Relaxed point defects in SrZrO3 (Pnma)

Each is one defect in a periodic cell, named by the atoms that it adds and removes. Nearby atoms may have rearranged, and its site needn't be the most stable one. Unless it was free, the lattice is the bulk crystal's, which may come from another functional.

One O vacancy (O47Sr16Zr16), relaxed in r2SCAN:
79
Lattice="0 0 11.5888 -5.8398 8.2083 5.7944 0 -16.4165 -11.5888" pbc="T T T"
Zr -2.916 -12.311 -8.69
O -1.667 -11.983 -7.034
O -0.098 -14.364 -6.223
Zr -0.008 -12.312 -5.79
Sr -3.092 -10.259 -5.815
O -4.167 -7.888 -4.547
O -1.256 -12.633 -4.135
O -1.255 -7.882 -4.138
O -2.793 -10.252 -3.305
Zr -2.917 -12.311 -2.889
Sr -0.168 -10.253 -2.86
Zr -2.921 -8.198 -2.898
Sr -5.675 -6.156 -2.935
Zr -2.921 -4.114 -2.898
O -3.065 -6.156 -2.468
O -4.578 -8.538 -1.64
O -4.578 -3.774 -1.64
O -1.662 -11.981 -1.234
O -1.653 -8.478 -1.226
O -1.653 -3.835 -1.226
O -0.103 -14.364 -0.422
Sr -3.107 -10.25 -0.041
Zr -0.004 -8.212 0.012
Sr -2.798 -6.156 0.035
Zr -0.004 -4.101 0.012
Sr -3.107 -2.062 -0.041
O -5.738 -2.05 0.436
O -4.175 0.323 1.248
O -4.185 -7.896 1.255
O -4.185 -4.416 1.255
O -1.256 -7.889 1.647
O -1.256 -4.424 1.647
O -1.25 -12.625 1.658
O -1.25 0.312 1.658
O -2.819 -10.261 2.467
O -2.819 -2.052 2.467
Sr -5.638 2.052 2.832
Sr -0.177 -10.261 2.943
Zr -2.922 -8.209 2.901
Sr -5.669 -6.156 2.863
Zr -2.922 -4.103 2.901
Sr -0.177 -2.051 2.943
Zr -2.916 -0.001 2.899
O -3.032 -6.156 3.328
O -2.993 2.052 3.308
O -4.583 -8.536 4.145
O -4.583 -3.777 4.145
O -4.595 -0.285 4.147
O -4.595 4.389 4.147
O -1.664 -8.532 4.551
O -1.664 -3.78 4.551
O -1.667 -0.329 4.555
O -0.111 -6.156 5.362
Zr 0 -8.206 5.793
Sr -2.743 -6.156 5.834
Zr -5.838 -4.101 5.796
Zr 0 -4.107 5.793
Sr -3.092 -2.054 5.774
Zr -0.008 0 5.799
Sr -2.772 2.052 5.833
Zr -5.838 8.205 5.796
O -5.705 -2.058 6.243
O -5.705 6.162 6.243
O -4.167 -4.425 7.042
O -4.175 0.3 7.053
O -4.175 3.804 7.053
O -1.255 -4.431 7.45
O -1.256 0.32 7.454
O -2.793 -2.06 8.284
Sr -5.66 2.052 8.636
Sr -0.168 -2.06 8.728
Zr -2.917 -0.002 8.699
O -3.02 2.052 9.133
O -4.581 -0.33 9.945
O -4.581 4.434 9.945
O -1.662 -0.332 10.355
Sr -2.738 2.052 11.638
O -5.738 6.154 12.025
O -4.175 3.781 12.836
